Relaxed surfaces of FeBePt2 (P4/mmm)

Miller indices refer to the conventional cell with roughly a = 2.8 Å, c = 6.4 Å. A slab's termination, or an adsorbate's site, needn't be the most stable one. Unless it was free, the lattice is the bulk crystal's, which may come from another functional.

A (102) slab (4 Be, 4 Fe and 8 Pt atoms, net moment 14.5 μB), relaxed in r2SCAN:
16
Lattice="2.7492 0 0 0 8.6537 0 0 0 20.8489" pbc="T T F"
Pt 1.375 2.921 7.157
Be 0 0.882 7.279
Fe 0 5.178 7.332
Pt 1.375 7.554 7.381
Pt 1.375 1.115 9.25
Fe 0 3.434 9.326
Be 0 7.751 9.286
Pt 1.375 5.744 9.532
Pt 1.375 7.99 11.317
Fe 0 1.646 11.523
Pt 1.375 3.965 11.599
Be 0 5.983 11.563
Pt 1.375 6.179 13.468
Fe 0 8.555 13.517
Be 0 4.197 13.57
Pt 1.375 2.159 13.692

A (102) slab with C added as an adsorbate (12 Be, 1 C, 12 Fe and 24 Pt atoms, net moment 42.1 μB), relaxed in r2SCAN with the first 24 atoms held:
49
Lattice="8.2476 0 0 0 8.6537 0 0 0 20.8489" pbc="T T F"
Pt 1.375 2.921 5.907
Pt 4.124 2.921 5.907
Pt 6.873 2.921 5.907
Be 0 0.882 6.029
Be 2.749 0.882 6.029
Be 5.498 0.882 6.029
Fe 0 5.178 6.082
Fe 2.749 5.178 6.082
Fe 5.498 5.178 6.082
Pt 1.375 7.554 6.131
Pt 4.124 7.554 6.131
Pt 6.873 7.554 6.131
Pt 1.375 1.115 8
Pt 4.124 1.115 8
Pt 6.873 1.115 8
Be 0 7.751 8.036
Be 2.749 7.751 8.036
Be 5.498 7.751 8.036
Fe 0 3.434 8.076
Fe 2.749 3.434 8.076
Fe 5.498 3.434 8.076
Pt 1.375 5.744 8.282
Pt 4.124 5.744 8.282
Pt 6.873 5.744 8.282
Pt 1.375 7.979 10.117
Pt 4.119 8.01 10.125
Pt 6.877 8.01 10.125
Fe 0.08 1.656 10.205
Fe 2.669 1.656 10.205
Fe 5.498 1.659 10.171
Pt 4.125 3.916 10.332
Pt 6.872 3.916 10.332
Be 2.76 5.969 10.303
Be 5.498 5.966 10.298
Be 8.237 5.969 10.303
Pt 1.375 3.945 10.368
Pt 1.375 6.027 12.216
Pt 4.129 6.056 12.205
Pt 6.867 6.056 12.205
Pt 4.139 1.946 12.329
Pt 6.858 1.946 12.329
Be 5.498 4.022 12.317
Be 2.823 4.07 12.335
Be 8.174 4.07 12.335
Fe 0.005 8.312 12.448
Fe 2.745 8.312 12.448
Fe 5.498 8.325 12.377
Pt 1.375 2.165 12.483
C 1.375 0.457 13.389

A (102) slab with C added as an adsorbate (12 Be, 1 C, 12 Fe and 24 Pt atoms, net moment 42.1 μB), relaxed in r2SCAN with the first 24 atoms held:
49
Lattice="8.2476 0 0 0 8.6537 0 0 0 20.8489" pbc="T T F"
Pt 1.375 2.921 5.907
Pt 4.124 2.921 5.907
Pt 6.873 2.921 5.907
Be 0 0.882 6.029
Be 2.749 0.882 6.029
Be 5.498 0.882 6.029
Fe 0 5.178 6.082
Fe 2.749 5.178 6.082
Fe 5.498 5.178 6.082
Pt 1.375 7.554 6.131
Pt 4.124 7.554 6.131
Pt 6.873 7.554 6.131
Pt 1.375 1.115 8
Pt 4.124 1.115 8
Pt 6.873 1.115 8
Be 0 7.751 8.036
Be 2.749 7.751 8.036
Be 5.498 7.751 8.036
Fe 0 3.434 8.076
Fe 2.749 3.434 8.076
Fe 5.498 3.434 8.076
Pt 1.375 5.744 8.282
Pt 4.124 5.744 8.282
Pt 6.873 5.744 8.282
Pt 1.375 7.971 10.107
Pt 4.118 8.013 10.121
Pt 6.879 8.013 10.121
Fe 0.067 1.661 10.196
Fe 2.682 1.661 10.196
Fe 5.499 1.664 10.18
Pt 4.123 3.927 10.334
Pt 6.874 3.927 10.334
Be 0.003 5.976 10.317
Be 2.746 5.976 10.317
Be 5.498 5.977 10.299
Pt 1.375 3.967 10.371
Pt 4.135 6.079 12.2
Pt 6.861 6.079 12.201
Pt 4.128 1.978 12.349
Pt 6.869 1.979 12.349
Be 2.812 4.032 12.336
Be 8.185 4.032 12.336
Be 5.498 4.06 12.302
Pt 1.375 5.949 12.326
Pt 1.375 2.055 12.395
Fe 0.019 8.407 12.448
Fe 2.73 8.407 12.449
Fe 5.499 8.368 12.369
C 1.375 7.594 13.381

A (102) slab with C added as an adsorbate (12 Be, 1 C, 12 Fe and 24 Pt atoms, net moment 41.9 μB), relaxed in r2SCAN with the first 24 atoms held:
49
Lattice="8.2476 0 0 0 8.6537 0 0 0 20.8489" pbc="T T F"
Pt 1.375 2.921 5.907
Pt 4.124 2.921 5.907
Pt 6.873 2.921 5.907
Be 0 0.882 6.029
Be 2.749 0.882 6.029
Be 5.498 0.882 6.029
Fe 0 5.178 6.082
Fe 2.749 5.178 6.082
Fe 5.498 5.178 6.082
Pt 1.375 7.554 6.131
Pt 4.124 7.554 6.131
Pt 6.873 7.554 6.131
Pt 1.375 1.115 8
Pt 4.124 1.115 8
Pt 6.873 1.115 8
Be 0 7.751 8.036
Be 2.749 7.751 8.036
Be 5.498 7.751 8.036
Fe 0 3.434 8.076
Fe 2.749 3.434 8.076
Fe 5.498 3.434 8.076
Pt 1.375 5.744 8.282
Pt 4.124 5.744 8.282
Pt 6.873 5.744 8.282
Pt 1.373 8.027 10.122
Pt 4.123 7.994 10.077
Pt 6.873 8.027 10.122
Fe 0 1.688 10.166
Fe 2.771 1.67 10.197
Fe 5.475 1.67 10.197
Pt 4.123 3.961 10.343
Be -0.001 5.988 10.315
Be 2.742 5.982 10.297
Be 5.505 5.983 10.297
Pt 1.381 3.932 10.363
Pt 6.865 3.933 10.363
Pt 1.389 6.118 12.217
Pt 4.123 6.121 12.212
Pt 6.858 6.119 12.217
Be 8.247 4.214 12.306
Fe 2.856 8.438 12.348
Fe 5.388 8.438 12.348
Pt 4.123 2.09 12.395
Be 2.779 4.162 12.351
Be 5.467 4.162 12.351
Fe 0 8.292 12.385
Pt 1.392 2.13 12.46
Pt 6.853 2.131 12.46
C 8.246 1.137 13.398

A (102) slab with O added as an adsorbate (12 Be, 12 Fe, 1 O and 24 Pt atoms, net moment 44.1 μB), relaxed in r2SCAN with the first 24 atoms held:
49
Lattice="8.2476 0 0 0 8.6537 0 0 0 20.8489" pbc="T T F"
Pt 1.375 2.921 5.907
Pt 4.124 2.921 5.907
Pt 6.873 2.921 5.907
Be 0 0.882 6.029
Be 2.749 0.882 6.029
Be 5.498 0.882 6.029
Fe 0 5.178 6.082
Fe 2.749 5.178 6.082
Fe 5.498 5.178 6.082
Pt 1.375 7.554 6.131
Pt 4.124 7.554 6.131
Pt 6.873 7.554 6.131
Pt 1.375 1.115 8
Pt 4.124 1.115 8
Pt 6.873 1.115 8
Be 0 7.751 8.036
Be 2.749 7.751 8.036
Be 5.498 7.751 8.036
Fe 0 3.434 8.076
Fe 2.749 3.434 8.076
Fe 5.498 3.434 8.076
Pt 1.375 5.744 8.282
Pt 4.124 5.744 8.282
Pt 6.873 5.744 8.282
Pt 1.375 8.005 10.133
Pt 4.117 8.019 10.131
Pt 6.879 8.019 10.131
Fe 0.061 1.667 10.201
Fe 2.689 1.667 10.201
Fe 5.498 1.667 10.173
Pt 1.375 3.94 10.348
Pt 4.125 3.935 10.333
Pt 6.872 3.935 10.333
Be 2.755 5.983 10.299
Be 5.498 5.979 10.295
Be 8.241 5.983 10.299
Pt 1.375 6.054 12.208
Pt 4.126 6.079 12.204
Pt 6.871 6.079 12.204
Pt 4.141 1.998 12.336
Pt 6.856 1.998 12.335
Be 2.779 4.094 12.316
Be 5.499 4.063 12.318
Be 8.218 4.094 12.316
Pt 1.375 2.209 12.435
Fe 5.498 8.358 12.381
Fe 2.777 8.36 12.459
Fe 8.22 8.36 12.459
O 1.375 0.405 13.505

A (102) slab with O added as an adsorbate (12 Be, 12 Fe, 1 O and 24 Pt atoms, net moment 43.8 μB), relaxed in r2SCAN with the first 24 atoms held:
49
Lattice="8.2476 0 0 0 8.6537 0 0 0 20.8489" pbc="T T F"
Pt 1.375 2.921 5.907
Pt 4.124 2.921 5.907
Pt 6.873 2.921 5.907
Be 0 0.882 6.029
Be 2.749 0.882 6.029
Be 5.498 0.882 6.029
Fe 0 5.178 6.082
Fe 2.749 5.178 6.082
Fe 5.498 5.178 6.082
Pt 1.375 7.554 6.131
Pt 4.124 7.554 6.131
Pt 6.873 7.554 6.131
Pt 1.375 1.115 8
Pt 4.124 1.115 8
Pt 6.873 1.115 8
Be 0 7.751 8.036
Be 2.749 7.751 8.036
Be 5.498 7.751 8.036
Fe 0 3.434 8.076
Fe 2.749 3.434 8.076
Fe 5.498 3.434 8.076
Pt 1.375 5.744 8.282
Pt 4.124 5.744 8.282
Pt 6.873 5.744 8.282
Pt 1.374 7.967 10.133
Pt 4.112 8.017 10.134
Pt 6.884 8.017 10.132
Fe 0.079 1.66 10.196
Fe 2.67 1.66 10.196
Fe 5.498 1.659 10.174
Pt 4.126 3.916 10.328
Pt 6.871 3.917 10.328
Be 2.755 5.969 10.313
Be 5.498 5.976 10.293
Be 8.242 5.969 10.313
Pt 1.375 3.972 10.363
Pt 4.137 6.05 12.195
Pt 6.859 6.05 12.195
Pt 4.125 1.956 12.338
Pt 6.872 1.957 12.338
Be 2.793 4.008 12.321
Be 5.499 4.031 12.304
Be 8.204 4.009 12.321
Pt 1.374 5.901 12.276
Pt 1.374 2.046 12.402
Fe 5.5 8.347 12.38
Fe 2.76 8.359 12.487
Fe 8.235 8.359 12.485
O 1.373 7.619 13.513
